Relaxed surfaces of Nb4HfTiN4O8 (P21)

Miller indices refer to the conventional cell with roughly a = 14.9 Å, b = 5.0 Å, c = 5.2 Å, beta = 100.0°. A slab's termination, or an adsorbate's site, needn't be the most stable one. Unless it was free, the lattice is the bulk crystal's, which may come from another functional.

A (100) slab (2 Hf, 8 N, 8 Nb, 16 O and 2 Ti atoms), relaxed in r2SCAN:
36
Lattice="5.0393 0 0 0 5.1875 0 0 0 29.1095" pbc="T T F"
O 1.398 0.742 7.558
O 1.122 3.337 7.556
Nb 2.153 2.255 8.692
Nb 0.37 4.84 8.694
N 3.809 0.823 9.299
N 3.754 3.414 9.277
N 1.238 0.957 10.041
N 1.288 3.551 10.047
Nb 4.752 2.153 10.657
Nb 2.797 4.77 10.663
O 3.436 1.305 11.815
O 4.156 3.877 11.752
O 0.921 2.164 12.438
O 1.744 4.835 12.468
Ti 2.228 1.316 13.448
Hf 0.241 3.915 13.486
O 3.722 2.491 14.29
O 3.811 5.173 14.29
O 1.202 0.189 14.82
O 1.292 2.695 14.819
Hf 2.761 3.953 15.624
Ti 4.747 1.365 15.662
O 4.263 3.033 16.642
O 3.44 0.517 16.672
O 0.917 1.375 17.295
O 1.637 3.991 17.357
Nb 0.277 3.098 18.447
Nb 2.232 0.527 18.452
N 3.758 1.724 19.069
N 3.807 4.317 19.062
N 1.29 1.857 19.811
N 1.235 4.454 19.832
Nb 4.672 0.426 20.418
Nb 2.89 3.028 20.416
O 3.918 1.939 21.551
O 3.641 4.531 21.554

A (31-1) slab (8 Hf, 32 N, 32 Nb, 64 O and 8 Ti atoms), relaxed in r2SCAN with the first 63 atoms held:
144
Lattice="7.2322 0 0 2.1321 17.2985 0 0 0 26.6848" pbc="T T F"
N 1.64 5.492 11.119
O 4.779 11.279 11.13
N 7.884 17.006 11.124
Nb 3.706 4.786 11.407
Ti 6.819 10.445 11.422
Nb 2.724 16.315 11.412
O 5.288 3.616 11.673
Nb 6.981 4.969 11.699
O 8.347 9.393 11.674
Hf 2.859 10.67 11.703
O 4.273 15.121 11.704
Nb 5.993 16.49 11.696
Nb 1.923 7.452 11.846
Ti 5.09 13.306 11.81
Nb 6.037 1.685 11.856
O 0.499 3.041 11.89
O 3.61 8.778 11.899
O 6.654 14.561 11.95
Hf 8.36 13.455 12.133
Nb 2.086 1.868 12.155
Nb 5.215 7.64 12.15
N 4.151 1.177 12.433
N 7.267 6.941 12.437
O 3.221 12.701 12.47
N 0.413 0.646 12.631
N 3.537 6.407 12.628
O 6.63 12.165 12.565
O 2.868 3.714 12.979
O 5.978 9.528 12.98
O 9.107 15.272 13.036
O 5.655 16.405 13.649
O 6.636 4.842 13.655
O 2.483 10.691 13.71
N 5.97 2.133 14.01
N 1.865 7.915 14
O 4.96 13.647 14.003
N 2.241 1.608 14.199
N 5.361 7.393 14.193
O 8.5 13.18 14.204
Nb 4.313 0.917 14.486
Nb 7.427 6.687 14.481
Ti 3.307 12.346 14.497
O 1.777 5.517 14.747
O 4.836 11.293 14.748
Nb 0.349 1.093 14.77
Nb 3.47 6.869 14.773
Hf 6.58 12.571 14.778
O 7.994 17.022 14.779
Nb 2.525 3.586 14.93
Nb 5.644 9.353 14.921
Ti 8.811 15.207 14.884
O 4.22 4.942 14.964
O 7.331 10.679 14.973
O 3.142 16.462 15.025
Nb 5.807 3.769 15.229
Nb 1.704 9.541 15.224
Hf 4.848 15.356 15.208
N 0.64 3.077 15.508
N 3.756 8.842 15.511
O 6.942 14.602 15.544
O 3.118 14.066 15.639
N 4.134 2.547 15.705
N 7.258 8.308 15.703
O 2.294 7.065 7.541
O 5.45 12.81 7.521
O 6.386 1.182 7.575
N 5.213 3.739 7.929
N 1.619 4.011 7.878
O 4.786 9.8 7.902
N 4.204 15.287 7.941
N 7.879 15.52 7.858
O 8.28 9.708 7.99
O 1.669 1.622 8.336
Nb 7.052 2.817 8.333
Ti 3.061 8.387 8.391
Nb 6.109 14.369 8.35
O 7.098 6.818 8.493
O 4.727 7.405 8.467
O 2.916 12.633 8.535
O 7.849 13.148 8.548
O 3.99 1.133 8.62
Nb 3.239 3.055 8.617
Hf 6.41 8.828 8.618
Nb 2.241 14.596 8.607
Nb 5.439 5.522 8.879
Ti 8.569 11.364 8.917
Hf 4.647 11.581 8.945
Nb 4.435 17.066 8.872
Nb 1.506 5.684 8.974
Nb 7.781 17.232 8.968
N 3.515 5.048 9.368
N 2.523 16.575 9.384
O 6.683 10.832 9.478
N 7.057 4.52 9.6
O 2.91 10.347 9.559
N 6.072 16.075 9.585
O 6.46 1.848 9.925
O 2.265 7.642 9.912
O 5.396 13.395 9.962
O 2.939 2.911 10.526
O 1.988 14.44 10.529
O 6.049 8.734 10.593
N 2.232 0.23 10.922
N 5.362 6.005 10.915
O 8.465 11.752 10.907
O 6.58 5.654 16.091
O 2.429 11.449 16.101
O 5.657 17.198 16.094
O 7.231 0.982 16.702
O 3.021 6.699 16.692
O 6.022 12.551 16.769
O 8.817 15.648 16.898
N 5.548 9.809 17.03
N 2.47 4.013 17.061
N 1.846 9.3 17.247
N 5.971 3.534 17.255
O 4.866 15.202 17.33
Nb 0.718 2.796 17.713
Nb 3.828 8.572 17.689
Nb 4.072 3.019 17.771
Nb 7.19 8.776 17.751
Hf 2.968 14.485 17.82
Ti 6.797 14.121 17.851
Ti 5.505 17.177 17.883
O 2.456 1.597 18.005
Nb 6.278 5.494 18.016
O 5.507 7.43 17.973
Nb 2.111 11.244 18.004
O 8.489 13.201 18.006
O 4.771 1.133 18.278
Nb 2.452 5.669 18.289
O 7.825 6.977 18.285
Nb 5.458 11.378 18.269
O 3.66 12.589 18.269
Hf 8.673 17.199 18.286
O 6.887 15.992 18.591
N 0.647 4.602 18.748
N 4.272 4.794 18.744
N 7.356 10.583 18.709
N 3.725 10.253 18.776
O 3.12 7.366 19.043
O 7.319 1.702 19.076
O 6.098 13.165 19.136
O 2.842 16.014 19.094

A (311) slab (8 Hf, 32 N, 32 Nb, 64 O and 8 Ti atoms), relaxed in r2SCAN with the first 60 atoms held:
144
Lattice="7.2322 0 0 1.5037 19.3651 0 0 0 25.5265" pbc="T T F"
O 1.665 3.025 10.795
O 4.581 9.526 10.753
O 7.482 15.995 10.799
O 6.732 0.431 10.92
N 2.353 6.924 10.917
N 5.259 13.375 10.916
Nb 4.238 7.628 11.225
Nb 7.148 14.093 11.223
Ti 8.322 17.758 11.199
Ti 1.37 1.245 11.296
Nb 2.515 4.889 11.294
Nb 5.419 11.35 11.296
Hf 4.639 0.981 11.536
Nb 5.783 4.672 11.548
Nb 7.52 7.4 11.491
Nb 3.208 13.861 11.495
Hf 4.363 17.559 11.498
Nb 1.462 11.128 11.559
N 0.442 5.373 11.865
N 3.353 11.839 11.881
O 6.282 18.29 11.904
O 1.117 9.226 12.033
O 5.445 2.786 12.061
O 3.986 15.654 12.129
N 4.172 5.713 12.308
N 7.089 12.183 12.319
O 2.743 18.624 12.288
O 2.933 1.493 12.534
O 5.933 8.009 12.527
O 1.602 14.447 12.502
O 0.552 1.897 12.993
O 3.49 8.391 13.009
O 6.34 14.848 13.019
N 2.336 4.224 13.218
N 5.25 10.68 13.212
O 8.133 17.193 13.185
O 5.386 0.675 13.541
O 1.07 7.176 13.499
O 3.97 13.645 13.545
N 6.074 4.574 13.663
N 1.748 11.025 13.663
O 4.724 17.446 13.666
Ti 4.811 15.408 13.945
Nb 6.236 2.539 14.041
Nb 0.727 5.278 13.972
Nb 1.907 9 14.043
Nb 3.636 11.743 13.969
Ti 6.594 18.26 14.042
Nb 4.009 5.05 14.237
Nb 6.929 11.511 14.241
Hf 8.084 15.209 14.245
Nb 2.272 2.322 14.294
Nb 5.183 8.777 14.305
Hf 2.631 17.996 14.282
N 4.163 3.023 14.611
N 7.074 9.489 14.627
O 2.771 15.94 14.651
O 1.934 0.436 14.807
O 4.838 6.875 14.78
O 7.707 13.304 14.875
O 7.662 6.729 7.545
O 3.295 13.181 7.546
O 4.594 0.213 7.584
N 5.114 15.556 7.727
O 6.534 2.603 7.796
N 2.229 9.111 7.755
O 8.046 11.857 7.927
O 2.901 2.543 8.017
O 5.242 5.367 7.951
N 5.918 9.226 8.038
N 1.57 15.685 8.041
O 3.656 18.312 7.96
Ti 3.169 0.743 8.499
Nb 6.112 7.296 8.524
Nb 7.833 10.114 8.494
Nb 1.763 13.75 8.525
Nb 3.493 16.552 8.48
Ti 5.129 3.76 8.632
Nb 6.759 16.102 8.745
Hf 6.268 0.605 8.754
Hf 1.072 3.229 8.779
Nb 1.96 7.14 8.804
Nb 3.868 9.659 8.75
Nb 4.845 13.571 8.807
O 1.861 5.132 9.113
N 3.954 7.688 9.09
O 4.7 11.585 9.127
N 6.838 14.153 9.107
O 1.024 1.192 9.162
O 7.575 17.989 9.255
O 4.781 1.637 9.594
N 7.711 8.12 9.615
N 3.386 14.584 9.616
O 6.573 3.96 9.825
O 2.241 10.398 9.825
O 5.147 16.848 9.782
O 4.095 4.241 10.246
O 7.016 10.739 10.27
O 2.625 17.187 10.291
O 2.926 0.189 10.444
N 5.866 6.618 10.465
N 1.543 13.076 10.455
N 0.647 3.315 15.056
N 3.56 9.783 15.067
O 6.448 16.229 15.071
O 2.42 5.65 15.252
O 5.322 12.076 15.268
O 8.14 18.494 15.269
O 7.203 5.99 15.701
O 2.849 12.468 15.678
O 5.756 18.875 15.693
N 6.035 1.824 15.915
N 1.721 8.268 15.911
O 4.583 14.822 15.858
N 2.579 2.268 16.435
O 4.724 4.802 16.369
N 5.508 8.685 16.408
O 3.302 17.711 16.369
O 7.679 11.271 16.472
O 1.228 15.133 16.5
Nb 4.57 2.845 16.715
Nb 7.506 9.25 16.749
Ti 1.296 13.038 16.682
Ti 3.17 15.87 16.702
Nb 2.634 0.315 16.797
Nb 5.531 6.762 16.795
Nb 0.419 2.649 17.01
Nb 1.576 6.289 17.044
Nb 3.357 9.125 17.042
Hf 6.24 15.607 17.045
Nb 7.368 19.186 17.025
Hf 4.462 12.66 17.051
N 0.618 0.716 17.477
N 3.56 7.154 17.5
O 6.347 13.648 17.495
O 1.363 4.531 17.593
O 4.263 10.804 17.652
O 7.139 17.466 17.674
N 4.282 0.825 17.779
N 7.216 7.272 17.79
O 2.696 13.47 17.821
O 6.109 3.215 17.986
O 1.774 9.594 18.026
O 4.461 15.987 17.97

A (101) slab (6 Hf, 24 N, 24 Nb, 48 O and 6 Ti atoms), relaxed in r2SCAN:
108
Lattice="5.0393 0 0 0 16.6039 0 0 0 29.1485" pbc="T T F"
N 1.69 16.062 7.412
O 3.372 8.471 7.818
Nb 0.651 0.863 8.149
O 1.653 2.411 8.17
N 1.146 5.732 8.163
O 4.104 14.296 8.337
Ti 4.467 9.732 8.575
O 3.59 11.387 8.663
Nb 2.212 7.133 8.826
Nb 2.759 15.506 8.864
O 0.979 11.187 9.027
O 0.871 8.513 9.077
N 3.959 0.645 9.172
O 3.791 3.676 9.262
Hf 4.992 12.873 9.467
Nb 0.013 5.06 9.594
O 1.579 14.168 9.745
N 1.44 0.469 9.86
N 3.825 6.644 10.023
Nb 2.482 2.298 10.093
O 3.866 9.47 10.264
Hf 2.459 11.041 10.431
O 1.224 3.723 10.517
N 1.345 6.5 10.627
O 3.598 12.722 10.921
O 3.497 15.407 10.949
Nb 4.824 0.286 11.095
Nb 0.202 8.068 11.118
O 1.41 9.572 11.419
O 1.04 12.405 11.401
N 3.884 2.024 11.529
O 4.236 4.833 11.721
Ti 2.229 14.071 11.754
Nb 2.838 6.191 11.946
N 1.383 1.7 12.016
O 0.98 15.421 12.001
N 3.749 7.933 12.451
O 3.409 10.827 12.521
Nb 0.308 3.33 12.553
O 1.662 4.776 12.838
N 1.212 7.602 12.924
Ti 4.708 12.07 12.872
O 4.145 0.121 13.13
O 3.74 13.829 13.183
Nb 2.782 1.514 13.415
Nb 2.236 9.305 13.403
O 1.317 13.545 13.605
O 0.921 10.76 13.653
N 3.822 3.188 13.92
O 3.45 6.029 14.01
Hf 0.224 15.251 14.032
Nb 4.79 7.462 14.283
O 1.697 0.022 14.351
N 1.25 2.841 14.382
N 3.77 9.179 14.766
O 4.217 11.998 14.798
Nb 2.27 4.558 14.866
O 0.93 5.991 15.138
Hf 2.744 13.373 15.117
N 1.303 8.832 15.228
O 3.44 1.26 15.496
O 3.837 15.078 15.543
Nb 4.756 2.715 15.745
Nb 0.262 10.506 15.734
O 1.625 11.899 16.018
O 1.221 14.795 15.965
N 3.732 4.418 16.224
O 4.181 7.244 16.311
Ti 2.188 16.554 16.276
O 0.889 1.193 16.628
Nb 2.828 8.69 16.595
N 1.229 4.087 16.697
N 3.902 10.32 17.133
O 3.5 13.202 17.147
Nb 0.319 5.829 17.202
O 1.717 7.187 17.427
Ti 4.749 14.553 17.395
N 1.364 9.996 17.619
O 3.93 2.448 17.729
O 3.56 16.219 17.747
Nb 2.722 3.952 18.031
Nb 2.305 11.734 18.053
O 0.977 13.216 18.2
O 1.079 15.902 18.228
N 3.865 5.52 18.521
O 3.743 8.297 18.632
Hf 4.979 0.979 18.718
O 1.347 2.55 18.885
N 1.305 5.376 19.125
Nb 5.001 9.722 19.055
N 3.96 11.55 19.288
O 4.098 14.456 19.403
Nb 2.533 6.96 19.554
Hf 2.472 15.751 19.682
O 1.271 8.344 19.886
N 1.44 11.375 19.976
O 3.499 0.833 20.122
O 3.39 3.507 20.072
Nb 4.731 4.887 20.323
Nb 0.24 13.118 20.285
O 1.07 0.633 20.486
Ti 1.948 2.288 20.574
O 1.585 14.327 20.812
N 3.665 6.287 20.986
O 4.173 9.609 20.979
Nb 3.171 11.156 20.999
O 0.852 3.549 21.331
N 4.21 12.561 21.737
